Relaxed structures from a DFT study of an adlayer of CH3 on Al-terminated Al3Ta(110)

They can include metastable forms and reference structures, such as a clean host or a free molecule. Learned potentials proposed many of the starting structures, and made any amorphous part.

A slab (Al66C6H18Ta18), relaxed in rev-vdW-DF2 with the first 48 atoms held:
108
Lattice="10.8783 0 0 -2.7196 12.8247 0 0 0 25" pbc="T T F"
Al 1.36 2.138 6
Al 4.079 2.138 6
Al 6.799 2.138 6
Al 9.518 2.138 6
Al -1.36 6.412 6
Al 1.36 6.412 6
Al 4.079 6.412 6
Al 6.799 6.412 6
Al -1.36 10.687 6
Al 1.36 10.687 6
Al 4.079 10.687 6
Al 6.799 10.687 6
Al 0 0 7.36
Ta 2.72 0 7.36
Al 5.439 0 7.36
Ta 8.159 0 7.36
Ta 0 4.275 7.36
Al 2.72 4.275 7.36
Ta 5.439 4.275 7.36
Al 8.159 4.275 7.36
Al 0 8.55 7.36
Ta 2.72 8.55 7.36
Al 5.439 8.55 7.36
Ta 8.159 8.55 7.36
Al 1.36 2.138 8.72
Al 4.079 2.138 8.72
Al 6.799 2.138 8.72
Al 9.518 2.138 8.72
Al -1.36 6.412 8.72
Al 1.36 6.412 8.72
Al 4.079 6.412 8.72
Al 6.799 6.412 8.72
Al -1.36 10.687 8.72
Al 1.36 10.687 8.72
Al 4.079 10.687 8.72
Al 6.799 10.687 8.72
Ta 0 0 10.079
Al 2.72 0 10.079
Ta 5.439 0 10.079
Al 8.159 0 10.079
Al 0 4.275 10.079
Ta 2.72 4.275 10.079
Al 5.439 4.275 10.079
Ta 8.159 4.275 10.079
Ta 0 8.55 10.079
Al 2.72 8.55 10.079
Ta 5.439 8.55 10.079
Al 8.159 8.55 10.079
Al 1.365 2.133 11.369
Al 6.796 2.139 11.361
Al 1.37 6.415 11.379
Al 4.084 6.4 11.379
Al 4.073 10.684 11.378
Al 6.788 10.684 11.379
Al 4.081 2.125 11.494
Al 9.513 2.149 11.495
Al -1.338 6.434 11.48
Al 6.806 6.411 11.474
Al -1.38 10.697 11.474
Al 1.359 10.695 11.471
Ta 0.046 4.286 12.743
Ta 5.455 4.26 12.741
Ta 8.14 8.561 12.733
Ta -0.032 12.82 12.735
Ta 8.126 0 12.762
Ta 2.738 8.544 12.756
Al 5.392 0.008 12.986
Al 2.759 4.198 13
Al 5.449 8.477 12.978
Al -0.009 8.64 13.028
Al 8.131 12.822 12.985
Al 8.195 4.372 13.052
Al 6.798 2.167 13.947
Al 1.367 2.115 13.959
Al 1.398 6.39 13.977
Al 4.071 6.367 13.988
Al 6.759 10.65 13.986
Al 4.089 10.662 13.984
Al 9.531 2.182 14.349
Al -1.312 6.495 14.32
Al 6.776 6.452 14.318
Al -1.42 10.717 14.306
Al 1.369 10.771 14.326
Al 4.067 2.1 14.361
C 6.569 6.455 16.318
C -0.949 6.656 16.292
C 1.66 10.811 16.314
C -1.719 10.893 16.29
C 4.173 2.082 16.36
C 9.498 2.139 16.351
H 0.094 6.945 16.505
H 5.518 6.326 16.622
H 8.093 10.843 16.57
H 2.71 11.02 16.577
H 9.679 1.109 16.701
H 5.015 1.456 16.703
H 8.519 2.454 16.749
H 4.34 3.103 16.741
H 1.409 9.826 16.741
H -1.312 11.844 16.666
H 3.257 1.679 16.821
H 10.268 2.798 16.782
H 7.137 5.618 16.756
H -1.122 5.682 16.778
H 6.941 7.394 16.756
H 9.275 7.406 16.759
H -1.212 10.064 16.811
H 1.035 11.576 16.797

A slab (Al66C6H18Ta18), relaxed in rev-vdW-DF2 with the first 48 atoms held:
108
Lattice="10.8783 0 0 -2.7196 12.8247 0 0 0 25" pbc="T T F"
Al 1.36 2.138 6
Al 4.079 2.138 6
Al 6.799 2.138 6
Al 9.518 2.138 6
Al -1.36 6.412 6
Al 1.36 6.412 6
Al 4.079 6.412 6
Al 6.799 6.412 6
Al -1.36 10.687 6
Al 1.36 10.687 6
Al 4.079 10.687 6
Al 6.799 10.687 6
Al 0 0 7.36
Ta 2.72 0 7.36
Al 5.439 0 7.36
Ta 8.159 0 7.36
Ta 0 4.275 7.36
Al 2.72 4.275 7.36
Ta 5.439 4.275 7.36
Al 8.159 4.275 7.36
Al 0 8.55 7.36
Ta 2.72 8.55 7.36
Al 5.439 8.55 7.36
Ta 8.159 8.55 7.36
Al 1.36 2.138 8.72
Al 4.079 2.138 8.72
Al 6.799 2.138 8.72
Al 9.518 2.138 8.72
Al -1.36 6.412 8.72
Al 1.36 6.412 8.72
Al 4.079 6.412 8.72
Al 6.799 6.412 8.72
Al -1.36 10.687 8.72
Al 1.36 10.687 8.72
Al 4.079 10.687 8.72
Al 6.799 10.687 8.72
Ta 0 0 10.079
Al 2.72 0 10.079
Ta 5.439 0 10.079
Al 8.159 0 10.079
Al 0 4.275 10.079
Ta 2.72 4.275 10.079
Al 5.439 4.275 10.079
Ta 8.159 4.275 10.079
Ta 0 8.55 10.079
Al 2.72 8.55 10.079
Ta 5.439 8.55 10.079
Al 8.159 8.55 10.079
Al 6.818 2.149 11.399
Al 9.527 2.151 11.392
Al 1.356 6.402 11.394
Al 4.071 6.405 11.415
Al 6.787 6.42 11.385
Al 1.346 10.687 11.368
Al 6.802 10.691 11.364
Al 1.366 2.127 11.48
Al 4.101 2.124 11.473
Al -1.354 6.423 11.48
Al -1.363 10.684 11.51
Al 4.067 10.695 11.477
Ta 0.007 4.271 12.724
Ta 0.033 12.808 12.731
Ta 5.468 12.821 12.718
Ta 5.458 4.265 12.768
Ta 2.68 8.547 12.77
Ta 8.104 8.541 12.757
Al 8.181 4.379 12.909
Al 0.036 0.023 13.034
Al 5.482 0.003 12.977
Al -0.065 8.535 13.049
Al 5.385 8.59 13.001
Al 2.728 4.143 13.064
Al 6.799 10.687 13.947
Al 9.494 2.204 14.046
Al 1.357 6.36 13.992
Al 4.052 6.397 14.043
Al 6.745 6.44 13.999
Al 1.329 10.704 13.952
Al 6.884 2.185 14.079
Al 1.332 2.117 14.349
Al 4.126 2.055 14.306
Al 4.07 10.69 14.335
Al 9.501 6.402 14.363
Al -1.369 10.716 14.374
C 8.153 2.45 15.813
C 4.527 1.651 16.246
H 9.029 1.908 16.232
H 8.177 3.487 16.178
H 5.372 0.95 16.35
H 7.329 1.917 16.331
C 4.011 10.819 16.335
C 1.17 2.186 16.358
C 9.428 6.295 16.365
C -1.48 10.752 16.375
H 3.657 1.155 16.699
H 0.222 2.643 16.683
H -0.87 5.434 16.736
H 2.995 11.001 16.72
H -2.266 11.451 16.709
H 4.668 11.62 16.708
H 1.251 1.186 16.812
H 4.755 2.561 16.825
H 1.976 2.812 16.771
H 8.403 6.221 16.764
H -1.007 7.212 16.789
H -1.735 9.754 16.766
H 4.356 9.863 16.764
H -0.534 11.078 16.835

A slab (Al66C8H24Ta18), relaxed in rev-vdW-DF2 with the first 48 atoms held:
116
Lattice="10.8783 0 0 -2.7196 12.8247 0 0 0 25" pbc="T T F"
Al 1.36 2.138 6
Al 4.079 2.138 6
Al 6.799 2.138 6
Al 9.518 2.138 6
Al -1.36 6.412 6
Al 1.36 6.412 6
Al 4.079 6.412 6
Al 6.799 6.412 6
Al -1.36 10.687 6
Al 1.36 10.687 6
Al 4.079 10.687 6
Al 6.799 10.687 6
Al 0 0 7.36
Ta 2.72 0 7.36
Al 5.439 0 7.36
Ta 8.159 0 7.36
Ta 0 4.275 7.36
Al 2.72 4.275 7.36
Ta 5.439 4.275 7.36
Al 8.159 4.275 7.36
Al 0 8.55 7.36
Ta 2.72 8.55 7.36
Al 5.439 8.55 7.36
Ta 8.159 8.55 7.36
Al 1.36 2.138 8.72
Al 4.079 2.138 8.72
Al 6.799 2.138 8.72
Al 9.518 2.138 8.72
Al -1.36 6.412 8.72
Al 1.36 6.412 8.72
Al 4.079 6.412 8.72
Al 6.799 6.412 8.72
Al -1.36 10.687 8.72
Al 1.36 10.687 8.72
Al 4.079 10.687 8.72
Al 6.799 10.687 8.72
Ta 0 0 10.079
Al 2.72 0 10.079
Ta 5.439 0 10.079
Al 8.159 0 10.079
Al 0 4.275 10.079
Ta 2.72 4.275 10.079
Al 5.439 4.275 10.079
Ta 8.159 4.275 10.079
Ta 0 8.55 10.079
Al 2.72 8.55 10.079
Ta 5.439 8.55 10.079
Al 8.159 8.55 10.079
Al 6.8 6.408 11.335
Al 1.362 10.689 11.337
Al 1.369 2.141 11.381
Al 4.084 2.151 11.374
Al 6.806 2.131 11.465
Al 9.545 2.111 11.485
Al 1.345 6.428 11.461
Al 4.09 6.446 11.474
Al 9.498 6.384 11.477
Al -1.351 10.664 11.471
Al 4.065 10.707 11.47
Al 6.785 10.675 11.463
Ta 2.742 0.006 12.747
Ta 0.026 4.266 12.73
Ta 5.445 4.285 12.729
Ta 8.129 8.51 12.722
Ta 2.686 8.597 12.718
Ta 5.447 12.815 12.731
Al 5.464 0.037 12.938
Al 8.179 4.144 13.009
Al -0.042 8.468 12.987
Al 5.398 8.627 12.989
Al 2.733 4.413 13.057
Al 8.163 12.762 13.051
Al 6.789 6.407 13.904
Al 1.349 10.667 13.911
Al 1.393 2.174 13.971
Al 4.064 2.193 13.975
Al 6.787 2.053 14.304
Al 9.579 2.088 14.319
Al 9.479 6.279 14.297
Al 1.355 6.45 14.273
Al 4.115 6.474 14.297
Al -1.331 10.635 14.293
Al 6.785 10.671 14.268
Al 4.035 10.8 14.303
C 8.893 5.995 16.208
C 1.183 6.886 16.235
C 6.626 10.199 16.225
C 3.455 11.076 16.215
C 9.831 1.944 16.311
C 6.447 2.067 16.286
H 7.946 5.431 16.28
C 4.544 6.621 16.261
C -0.931 10.537 16.265
H 2.507 11.639 16.289
H 5.417 1.756 16.532
H 5.614 6.495 16.495
H 0.253 7.425 16.465
H 2.019 7.534 16.527
H 7.455 9.532 16.497
H 5.69 9.67 16.453
H 0.127 10.719 16.512
H 0.015 1.988 16.599
H 9.413 1 16.694
H 6.576 3.094 16.667
H 9.657 5.407 16.741
H 8.751 6.952 16.736
H 4.226 7.591 16.673
H -1.211 9.559 16.684
H 3.309 10.113 16.731
H 7.132 1.399 16.826
H 9.322 2.782 16.816
H 4.004 5.821 16.794
H -1.518 11.316 16.778
H 4.211 11.66 16.762
H 1.209 5.972 16.851
H 6.672 11.1 16.858

A slab (Al66C8H24Ta18), relaxed in rev-vdW-DF2 with the first 48 atoms held:
116
Lattice="10.8783 0 0 -2.7196 12.8247 0 0 0 25" pbc="T T F"
Al 1.36 2.138 6
Al 4.079 2.138 6
Al 6.799 2.138 6
Al 9.518 2.138 6
Al -1.36 6.412 6
Al 1.36 6.412 6
Al 4.079 6.412 6
Al 6.799 6.412 6
Al -1.36 10.687 6
Al 1.36 10.687 6
Al 4.079 10.687 6
Al 6.799 10.687 6
Al 0 0 7.36
Ta 2.72 0 7.36
Al 5.439 0 7.36
Ta 8.159 0 7.36
Ta 0 4.275 7.36
Al 2.72 4.275 7.36
Ta 5.439 4.275 7.36
Al 8.159 4.275 7.36
Al 0 8.55 7.36
Ta 2.72 8.55 7.36
Al 5.439 8.55 7.36
Ta 8.159 8.55 7.36
Al 1.36 2.138 8.72
Al 4.079 2.138 8.72
Al 6.799 2.138 8.72
Al 9.518 2.138 8.72
Al -1.36 6.412 8.72
Al 1.36 6.412 8.72
Al 4.079 6.412 8.72
Al 6.799 6.412 8.72
Al -1.36 10.687 8.72
Al 1.36 10.687 8.72
Al 4.079 10.687 8.72
Al 6.799 10.687 8.72
Ta 0 0 10.079
Al 2.72 0 10.079
Ta 5.439 0 10.079
Al 8.159 0 10.079
Al 0 4.275 10.079
Ta 2.72 4.275 10.079
Al 5.439 4.275 10.079
Ta 8.159 4.275 10.079
Ta 0 8.55 10.079
Al 2.72 8.55 10.079
Ta 5.439 8.55 10.079
Al 8.159 8.55 10.079
Al 4.06 10.688 11.342
Al 1.359 2.142 11.366
Al 6.788 2.14 11.362
Al -1.356 6.404 11.387
Al 6.818 6.401 11.393
Al 9.531 2.118 11.483
Al 4.068 2.158 11.502
Al 1.366 6.426 11.477
Al 4.104 6.424 11.472
Al -1.357 10.674 11.458
Al 1.363 10.7 11.482
Al 6.772 10.674 11.466
Ta 2.676 0.007 12.741
Ta 8.098 0.004 12.737
Ta 0.012 4.282 12.725
Ta 5.484 4.289 12.743
Ta 8.163 8.54 12.715
Ta 2.741 8.572 12.734
Al 8.195 4.186 12.901
Al 5.375 0.038 12.963
Al 5.468 8.534 12.972
Al 0.012 8.588 13.024
Al 2.752 4.338 13.057
Al 8.103 12.77 13.071
Al 1.335 2.143 13.938
Al 4.05 10.684 13.908
Al 6.765 2.145 13.957
Al 9.48 6.368 14.042
Al 6.875 6.355 14.056
Al 9.505 2.147 14.343
Al 1.328 6.428 14.307
Al 4.14 6.452 14.302
Al -1.377 10.667 14.25
Al 6.723 10.701 14.293
Al 1.373 10.815 14.326
Al 4.047 2.119 14.36
C 8.171 6.115 15.8
H 8.232 5.079 16.163
C 4.483 6.863 16.249
C -1.23 10.145 16.198
C 9.432 2.21 16.346
C 1.139 6.374 16.314
H 7.295 6.595 16.286
H 8.995 6.706 16.254
C 6.363 10.546 16.27
C 1.902 11.069 16.253
H 2.853 11.624 16.343
C 4.044 2.197 16.362
H 5.35 7.533 16.372
H -0.301 9.595 16.406
H 8.807 9.488 16.454
H 5.312 10.759 16.527
H 0.186 5.927 16.636
H 9.783 1.245 16.75
H 8.412 2.366 16.735
H 10.08 3.006 16.746
H 4.294 3.215 16.701
H 1.938 5.74 16.731
H 3.623 7.39 16.686
H 6.613 9.553 16.671
H 4.805 1.509 16.769
H 3.074 1.909 16.798
H 4.668 5.946 16.832
H 1.227 7.375 16.766
H 2.036 10.101 16.763
H 6.979 11.294 16.797
H 1.138 11.651 16.791
H -1.258 11.025 16.861

A slab (Al66C8H24Ta18), relaxed in rev-vdW-DF2 with the first 48 atoms held:
116
Lattice="10.8783 0 0 -2.7196 12.8247 0 0 0 25" pbc="T T F"
Al 1.36 2.138 6
Al 4.079 2.138 6
Al 6.799 2.138 6
Al 9.518 2.138 6
Al -1.36 6.412 6
Al 1.36 6.412 6
Al 4.079 6.412 6
Al 6.799 6.412 6
Al -1.36 10.687 6
Al 1.36 10.687 6
Al 4.079 10.687 6
Al 6.799 10.687 6
Al 0 0 7.36
Ta 2.72 0 7.36
Al 5.439 0 7.36
Ta 8.159 0 7.36
Ta 0 4.275 7.36
Al 2.72 4.275 7.36
Ta 5.439 4.275 7.36
Al 8.159 4.275 7.36
Al 0 8.55 7.36
Ta 2.72 8.55 7.36
Al 5.439 8.55 7.36
Ta 8.159 8.55 7.36
Al 1.36 2.138 8.72
Al 4.079 2.138 8.72
Al 6.799 2.138 8.72
Al 9.518 2.138 8.72
Al -1.36 6.412 8.72
Al 1.36 6.412 8.72
Al 4.079 6.412 8.72
Al 6.799 6.412 8.72
Al -1.36 10.687 8.72
Al 1.36 10.687 8.72
Al 4.079 10.687 8.72
Al 6.799 10.687 8.72
Ta 0 0 10.079
Al 2.72 0 10.079
Ta 5.439 0 10.079
Al 8.159 0 10.079
Al 0 4.275 10.079
Ta 2.72 4.275 10.079
Al 5.439 4.275 10.079
Ta 8.159 4.275 10.079
Ta 0 8.55 10.079
Al 2.72 8.55 10.079
Ta 5.439 8.55 10.079
Al 8.159 8.55 10.079
Al 4.061 10.687 11.341
Al 1.36 2.143 11.368
Al 6.786 2.137 11.36
Al -1.351 6.408 11.381
Al 6.824 6.397 11.4
Al 9.531 2.121 11.486
Al 4.067 2.155 11.501
Al 1.364 6.433 11.478
Al 4.102 6.418 11.473
Al -1.361 10.678 11.456
Al 1.366 10.703 11.478
Al 6.769 10.669 11.469
Ta 2.676 0.007 12.739
Ta 8.1 0.003 12.738
Ta 0.013 4.293 12.737
Ta 5.484 4.277 12.73
Ta 8.169 8.539 12.716
Ta 2.746 8.574 12.73
Al 8.195 4.189 12.901
Al 5.377 0.039 12.962
Al 5.468 8.505 12.997
Al 0.014 8.617 13.003
Al 2.751 4.339 13.062
Al 8.103 12.769 13.073
Al 1.338 2.141 13.941
Al 4.055 10.682 13.905
Al 6.767 2.146 13.953
Al 9.485 6.368 14.034
Al 6.875 6.352 14.066
Al 9.507 2.146 14.344
Al 4.151 6.392 14.32
Al 1.34 6.493 14.297
Al -1.379 10.675 14.258
Al 6.725 10.686 14.286
Al 1.377 10.813 14.325
Al 4.05 2.128 14.359
C 8.107 6.108 15.809
H 7.996 5.076 16.176
H 9.076 6.488 16.199
C -1.276 10.259 16.232
C 6.292 10.443 16.243
C 9.416 2.214 16.346
C 4.353 6.483 16.324
C 0.986 6.791 16.263
H 7.399 6.77 16.347
C 1.911 11.073 16.25
H 2.874 11.606 16.338
C 4.054 2.182 16.362
H 0.074 7.387 16.436
H 8.788 9.574 16.505
H -0.327 9.779 16.505
H 5.231 10.625 16.481
H 6.546 9.431 16.597
H 8.389 2.345 16.727
H 10.039 3.03 16.745
H 4.231 3.213 16.709
H 5.31 6.067 16.672
H 1.814 7.357 16.713
H 4.263 7.517 16.695
H 9.791 1.26 16.757
H 4.864 1.548 16.761
H 3.109 1.821 16.796
H 0.879 5.835 16.801
H 3.56 5.882 16.796
H 2.018 10.106 16.768
H -1.373 11.178 16.833
H 6.877 11.171 16.829
H 1.16 11.679 16.781

A slab (Al66C8H24Ta18), relaxed in rev-vdW-DF2 with the first 48 atoms held:
116
Lattice="10.8783 0 0 -2.7196 12.8247 0 0 0 25" pbc="T T F"
Al 1.36 2.138 6
Al 4.079 2.138 6
Al 6.799 2.138 6
Al 9.518 2.138 6
Al -1.36 6.412 6
Al 1.36 6.412 6
Al 4.079 6.412 6
Al 6.799 6.412 6
Al -1.36 10.687 6
Al 1.36 10.687 6
Al 4.079 10.687 6
Al 6.799 10.687 6
Al 0 0 7.36
Ta 2.72 0 7.36
Al 5.439 0 7.36
Ta 8.159 0 7.36
Ta 0 4.275 7.36
Al 2.72 4.275 7.36
Ta 5.439 4.275 7.36
Al 8.159 4.275 7.36
Al 0 8.55 7.36
Ta 2.72 8.55 7.36
Al 5.439 8.55 7.36
Ta 8.159 8.55 7.36
Al 1.36 2.138 8.72
Al 4.079 2.138 8.72
Al 6.799 2.138 8.72
Al 9.518 2.138 8.72
Al -1.36 6.412 8.72
Al 1.36 6.412 8.72
Al 4.079 6.412 8.72
Al 6.799 6.412 8.72
Al -1.36 10.687 8.72
Al 1.36 10.687 8.72
Al 4.079 10.687 8.72
Al 6.799 10.687 8.72
Ta 0 0 10.079
Al 2.72 0 10.079
Ta 5.439 0 10.079
Al 8.159 0 10.079
Al 0 4.275 10.079
Ta 2.72 4.275 10.079
Al 5.439 4.275 10.079
Ta 8.159 4.275 10.079
Ta 0 8.55 10.079
Al 2.72 8.55 10.079
Ta 5.439 8.55 10.079
Al 8.159 8.55 10.079
Al 4.067 10.682 11.342
Al 1.363 2.141 11.36
Al 6.787 2.136 11.364
Al -1.356 6.405 11.393
Al 6.818 6.401 11.393
Al 9.527 2.116 11.476
Al 4.073 2.158 11.501
Al 1.364 6.419 11.48
Al 4.101 6.417 11.466
Al -1.362 10.694 11.456
Al 1.367 10.7 11.486
Al 6.775 10.674 11.46
Ta 2.685 0.026 12.728
Ta 0.012 4.267 12.726
Ta 5.487 4.291 12.742
Ta 2.744 8.554 12.722
Ta 8.168 8.564 12.733
Ta 5.383 12.818 12.745
Al 8.196 4.19 12.903
Al 5.374 0.011 13.007
Al 2.756 4.344 13.048
Al 5.466 8.511 12.951
Al 8.105 12.786 13.005
Al 0.012 8.609 13.082
Al 1.349 2.141 13.935
Al 4.05 10.668 13.906
Al 6.767 2.142 13.954
Al 9.493 6.365 14.042
Al 6.885 6.359 14.056
Al 9.507 2.15 14.34
Al 1.333 6.442 14.308
Al 4.145 6.454 14.306
Al 6.737 10.631 14.283
Al -1.369 10.75 14.256
Al 1.394 10.708 14.331
Al 4.059 2.119 14.354
C 8.188 6.105 15.797
H 8.228 5.065 16.153
C 6.191 10.307 16.2
C -1.55 11.174 16.221
C 9.499 2.165 16.345
C 1.149 6.325 16.314
H 7.323 6.602 16.285
H 9.025 6.674 16.255
C 4.463 6.793 16.269
H 5.209 9.811 16.289
C 1.715 10.728 16.319
C 4.015 2.191 16.358
H 5.382 7.373 16.448
H -2.473 11.734 16.431
H -0.704 11.811 16.51
H 0.2 5.861 16.621
H 2.734 10.395 16.571
H 9.999 1.254 16.718
H 10.047 3.036 16.737
H 4.149 3.229 16.703
H 1.953 5.688 16.716
H 3.637 7.378 16.698
H 6.926 9.666 16.712
H 6.124 11.266 16.738
H 1.567 11.732 16.746
H 4.842 1.591 16.776
H 3.076 1.799 16.779
H 8.482 2.171 16.769
H 4.547 5.843 16.823
H 1.23 7.315 16.79
H 1.017 10.037 16.82
H -1.549 10.272 16.854

A slab (Al66C10H30Ta18), relaxed in rev-vdW-DF2 with the first 48 atoms held:
124
Lattice="10.8783 0 0 -2.7196 12.8247 0 0 0 25" pbc="T T F"
Al 1.36 2.138 6
Al 4.079 2.138 6
Al 6.799 2.138 6
Al 9.518 2.138 6
Al -1.36 6.412 6
Al 1.36 6.412 6
Al 4.079 6.412 6
Al 6.799 6.412 6
Al -1.36 10.687 6
Al 1.36 10.687 6
Al 4.079 10.687 6
Al 6.799 10.687 6
Al 0 0 7.36
Ta 2.72 0 7.36
Al 5.439 0 7.36
Ta 8.159 0 7.36
Ta 0 4.275 7.36
Al 2.72 4.275 7.36
Ta 5.439 4.275 7.36
Al 8.159 4.275 7.36
Al 0 8.55 7.36
Ta 2.72 8.55 7.36
Al 5.439 8.55 7.36
Ta 8.159 8.55 7.36
Al 1.36 2.138 8.72
Al 4.079 2.138 8.72
Al 6.799 2.138 8.72
Al 9.518 2.138 8.72
Al -1.36 6.412 8.72
Al 1.36 6.412 8.72
Al 4.079 6.412 8.72
Al 6.799 6.412 8.72
Al -1.36 10.687 8.72
Al 1.36 10.687 8.72
Al 4.079 10.687 8.72
Al 6.799 10.687 8.72
Ta 0 0 10.079
Al 2.72 0 10.079
Ta 5.439 0 10.079
Al 8.159 0 10.079
Al 0 4.275 10.079
Ta 2.72 4.275 10.079
Al 5.439 4.275 10.079
Ta 8.159 4.275 10.079
Ta 0 8.55 10.079
Al 2.72 8.55 10.079
Ta 5.439 8.55 10.079
Al 8.159 8.55 10.079
Al 1.35 10.676 11.331
Al 1.385 2.137 11.389
Al 4.082 2.152 11.392
Al 1.337 6.424 11.446
Al 6.804 6.441 11.402
Al 6.802 2.13 11.473
Al 9.543 2.118 11.467
Al 4.098 6.436 11.452
Al 9.498 6.382 11.498
Al -1.367 10.658 11.468
Al 4.064 10.701 11.472
Al 6.797 10.687 11.466
Ta 8.162 0.009 12.707
Ta 0.057 4.231 12.687
Ta 5.453 4.281 12.713
Ta 2.688 8.555 12.711
Ta 0.026 12.789 12.717
Ta 8.124 8.536 12.844
Al 2.748 4.401 12.946
Al 5.378 8.662 12.95
Al 0.031 0.015 12.992
Al 5.457 0.025 13.002
Al 8.191 4.102 12.987
Al -0.035 8.451 12.999
Al 1.375 10.659 13.895
Al 1.46 2.197 14.046
Al 4.066 2.219 14.043
Al 6.818 6.306 13.995
Al 1.395 6.436 14.243
Al 6.794 2.027 14.325
Al 9.6 2.097 14.322
Al -1.25 6.041 14.305
Al 4.122 6.371 14.282
Al -1.306 10.653 14.27
Al 4.033 10.741 14.305
Al 6.768 10.891 14.254
H 7.914 8.641 15.084
C 7.185 7.803 15.315
H 6.258 8.289 15.64
C 2.735 2.405 15.804
H 3.647 1.951 16.245
H 2.654 3.431 16.195
C 9.222 5.615 16.227
C 1.19 6.997 16.177
H 7.659 7.31 16.173
C -0.747 10.426 16.2
C 6.973 11.136 16.244
H 1.952 1.775 16.276
C 6.47 1.869 16.308
C 9.853 2.088 16.322
C 4.355 6.307 16.284
H 0.262 7.561 16.344
H 0.261 9.991 16.303
C 3.7 10.651 16.292
H 8.256 5.102 16.365
H 2.03 7.663 16.417
H 5.59 1.234 16.515
H -0.864 4.901 16.502
H 5.327 5.863 16.55
H 2.689 10.286 16.533
H 7.866 11.735 16.473
H -0.067 2.534 16.632
H 6.099 11.71 16.582
H 9.792 1.07 16.734
H 3.572 5.672 16.728
H -1.438 9.761 16.743
H -0.731 11.403 16.71
H 7.321 1.383 16.805
H 9.066 2.694 16.794
H 6.299 2.85 16.781
H 4.283 7.3 16.756
H 4.412 9.951 16.761
H 7.028 10.208 16.831
H 3.83 11.636 16.766
H 1.202 6.144 16.873
H 9.276 6.457 16.932

A slab (Al66C10H30Ta18), relaxed in rev-vdW-DF2 with the first 48 atoms held:
124
Lattice="10.8783 0 0 -2.7196 12.8247 0 0 0 25" pbc="T T F"
Al 1.36 2.138 6
Al 4.079 2.138 6
Al 6.799 2.138 6
Al 9.518 2.138 6
Al -1.36 6.412 6
Al 1.36 6.412 6
Al 4.079 6.412 6
Al 6.799 6.412 6
Al -1.36 10.687 6
Al 1.36 10.687 6
Al 4.079 10.687 6
Al 6.799 10.687 6
Al 0 0 7.36
Ta 2.72 0 7.36
Al 5.439 0 7.36
Ta 8.159 0 7.36
Ta 0 4.275 7.36
Al 2.72 4.275 7.36
Ta 5.439 4.275 7.36
Al 8.159 4.275 7.36
Al 0 8.55 7.36
Ta 2.72 8.55 7.36
Al 5.439 8.55 7.36
Ta 8.159 8.55 7.36
Al 1.36 2.138 8.72
Al 4.079 2.138 8.72
Al 6.799 2.138 8.72
Al 9.518 2.138 8.72
Al -1.36 6.412 8.72
Al 1.36 6.412 8.72
Al 4.079 6.412 8.72
Al 6.799 6.412 8.72
Al -1.36 10.687 8.72
Al 1.36 10.687 8.72
Al 4.079 10.687 8.72
Al 6.799 10.687 8.72
Ta 0 0 10.079
Al 2.72 0 10.079
Ta 5.439 0 10.079
Al 8.159 0 10.079
Al 0 4.275 10.079
Ta 2.72 4.275 10.079
Al 5.439 4.275 10.079
Ta 8.159 4.275 10.079
Ta 0 8.55 10.079
Al 2.72 8.55 10.079
Ta 5.439 8.55 10.079
Al 8.159 8.55 10.079
Al 1.352 10.683 11.333
Al 1.366 2.119 11.397
Al 9.536 2.117 11.376
Al 1.355 6.415 11.442
Al 6.801 6.447 11.407
Al 6.818 2.146 11.473
Al 4.082 2.153 11.477
Al 4.098 6.432 11.465
Al 9.498 6.39 11.464
Al -1.35 10.646 11.472
Al 4.061 10.713 11.469
Al 6.797 10.678 11.452
Ta 8.187 0.018 12.695
Ta 0.038 4.248 12.694
Ta 5.471 4.3 12.721
Ta 2.692 8.569 12.709
Ta 0.016 12.812 12.729
Ta 8.134 8.54 12.858
Al -2.686 12.729 12.896
Al 5.467 0.104 13.04
Al 8.198 4.185 12.951
Al 2.739 4.317 13.03
Al -0.023 8.484 12.998
Al 5.38 8.659 12.95
Al 1.38 10.699 13.892
Al 9.611 2.062 14.023
Al 6.801 6.328 14.01
Al 1.346 2.067 14.066
Al -1.264 6.179 14.227
Al 1.409 6.477 14.233
Al 6.884 2.104 14.317
Al 4.08 2.225 14.292
Al 4.115 6.37 14.285
Al -1.288 10.685 14.294
Al 4.035 10.752 14.29
Al 6.766 10.882 14.256
H 7.922 8.662 15.101
C 7.217 7.806 15.341
H 6.286 8.277 15.682
C 0.075 1.88 15.805
C 9.242 5.535 16.107
H 0.112 0.863 16.219
H 10.031 2.368 16.19
H 8.277 5.009 16.192
C 1.179 6.952 16.186
H 7.713 7.315 16.188
C -0.786 10.381 16.226
C 6.915 11.163 16.248
C 7.051 2.122 16.325
H 0.845 2.498 16.31
C 3.706 2.499 16.258
H -0.84 4.8 16.304
C 4.363 6.345 16.287
H 0.204 9.901 16.315
C 3.654 10.743 16.271
H 2.84 3.163 16.416
H 0.241 7.493 16.375
H 2.008 7.625 16.449
H 2.621 10.445 16.513
H 7.882 11.594 16.537
H 6.131 11.888 16.514
H 5.345 5.929 16.561
H 6.293 1.443 16.747
H 8.029 1.751 16.672
H 4.562 2.993 16.738
H 3.598 5.693 16.737
H 4.267 7.343 16.743
H 3.837 11.734 16.714
H 3.51 1.546 16.776
H 6.888 3.121 16.757
H -1.504 9.732 16.753
H 4.318 10.018 16.769
H -0.726 11.343 16.761
H 1.21 6.075 16.85
H 9.296 6.299 16.897
H 6.766 10.256 16.852
